Relaxed structures from a DFT study of the reaction C2H5O* → C2H4 + O* + H* at a full inhibitor layer of ethanol (bound by EtOH + OH* → C2H5O* + H2O; 4.1 per nm²) on amorphous TiO2 with 4.1 OH per nm²

They can include metastable forms and reference structures, such as a clean host or a free molecule. Learned potentials proposed many of the starting structures, and made any amorphous part.

A slab (C10H26O75Ti36), relaxed in r2SCAN+rVV10 with the first 47 atoms held:
147
Lattice="13 0 0 -6.5 11.2583 0 0 0 30" pbc="T T F"
O 7.145 3.862 6
O -3.152 5.491 6.403
O 4.19 3.112 6.476
O 3.922 0.177 6.751
Ti 8.773 4.061 6.781
O -2.293 8.465 6.923
O 9.6 2.466 7.042
Ti 5.65 3.967 7.07
Ti -2.344 6.75 7.475
Ti 3.905 1.723 7.724
O 5.365 5.664 7.66
Ti -2.189 10.043 7.885
O -0.652 6.258 7.987
Ti 9.406 1.253 8.396
O 8.118 4.448 8.43
O 4.618 8.38 8.356
O 4.009 11.092 8.418
O 5.609 2.754 8.466
O 7.615 0.843 8.588
O 2.293 1.978 8.579
O -0.467 9.516 8.633
O -3.709 9.711 8.83
Ti 5.281 6.845 9.042
O 4.681 0.531 9.054
O -3.212 6.684 9.059
O 7.301 7.459 9.077
O 1.489 4.777 9.332
O 6.505 10.214 9.357
Ti 4.756 9.804 9.48
Ti 6.247 1.338 9.596
Ti 8.244 5.801 9.605
Ti 0.101 5.889 9.558
Ti -5.105 9.102 9.731
O 9.809 2.031 9.945
O 3.756 6.204 9.909
Ti 1.299 1.832 10.098
Ti 0.307 9.35 10.187
O 2.165 9.78 10.227
O -0.526 1.768 10.281
O 6.402 5.481 10.282
O 0.693 7.411 10.531
Ti 2.87 4.807 10.566
O -1.097 5.112 10.661
O 4.293 3.589 10.766
O 5.373 8.192 10.752
O -0.17 11.157 10.923
O 1.778 0.325 10.963
O 6.791 2.585 11.048
Ti 10.989 1.417 11.197
O 8.905 5.042 11.156
O 1.807 3.079 11.346
O -1.373 8.987 11.283
O 4.387 10.716 11.285
Ti 5.811 4.257 11.44
O -4.372 8.749 11.424
Ti -2.452 4.939 11.836
Ti 2.645 10.163 11.959
O 10.717 3.049 12.139
O 1.964 5.519 12.105
O 8.752 0.728 12.154
Ti 1.521 7.304 12.296
Ti -2.821 8.575 12.328
O 4.702 5.597 12.392
Ti 5.07 7.514 12.365
O 3.129 8.134 12.373
O 0.939 9.361 12.447
O -2.419 6.756 12.533
Ti -0.738 10.448 12.635
Ti 2.146 0.071 12.721
Ti 7.428 1.876 12.683
O -2.702 10.598 12.743
O 6.812 7.005 12.964
O 11.902 1.179 13.087
Ti 1.869 3.384 13.213
O 6.378 3.883 13.291
O 6.16 0.829 13.361
O 5.419 8.952 13.535
O 2.151 1.63 13.59
O -5.604 10.319 13.578
O -2.251 4.715 13.791
Ti -1.46 2.973 13.885
O 0.549 6.942 13.89
O 0.255 3.652 13.961
H 0.309 6.011 14.021
Ti 7.329 8.356 14.003
O -1.151 9.167 13.98
Ti 5.395 10.801 13.958
O 8.417 2.605 14.121
O -3.767 8.178 14.062
O 3.439 10.547 14.095
O 3.256 4.006 14.22
Ti 4.782 4.946 14.214
Ti -2.916 6.418 14.415
O 4.369 6.644 14.752
Ti 7.522 4.15 15.024
O 8.518 5.63 15.011
Ti -0.405 8.277 15.34
O 10.802 2.367 15.403
O -1.599 6.783 15.514
H 5.021 0.265 15.575
O 7.778 0.374 15.577
O 1.331 8.888 15.649
O 5.93 11.171 15.599
O 5.9 4.589 15.663
O 6.78 8.058 15.701
Ti 2.683 10.065 15.712
Ti 9.066 1.856 15.792
H 1.473 1.687 15.911
H 5.545 1.933 15.854
H -5.198 10.482 16.039
Ti 5.066 7.603 16.166
C 5.495 0.934 16.291
O 4.007 9.05 16.442
O 8.23 3.214 16.533
H -3.053 9.86 16.517
C -5.976 11.104 16.493
C 6.858 0.428 16.701
C 1.071 1.221 16.81
O -1.205 9.033 16.783
O 9.687 0.335 16.967
H -3.047 8.162 17.003
H 0.275 10.683 17.121
H 4.865 0.994 17.182
H 0.307 1.875 17.23
C -2.554 9.13 17.169
H 6.683 10.584 17.394
H 1.881 1.125 17.537
H 7.277 1.075 17.481
H 7.755 6.146 17.535
H 11.419 1.119 17.732
O 5.122 6.705 17.697
C 10.631 0.425 18.033
H 5.724 4.799 18.104
H 4.573 10.695 18.17
C 5.859 5.808 18.504
C 7.329 6.173 18.538
C -2.676 9.536 18.622
H -2.204 10.504 18.799
H 7.468 7.177 18.945
H -3.73 9.609 18.9
H 9.488 1.884 19.143
H 7.876 5.465 19.164
C 9.94 0.9 19.293
H -2.199 8.797 19.267
H 5.424 5.844 19.509
H 9.156 0.201 19.59
H 10.66 0.978 20.11
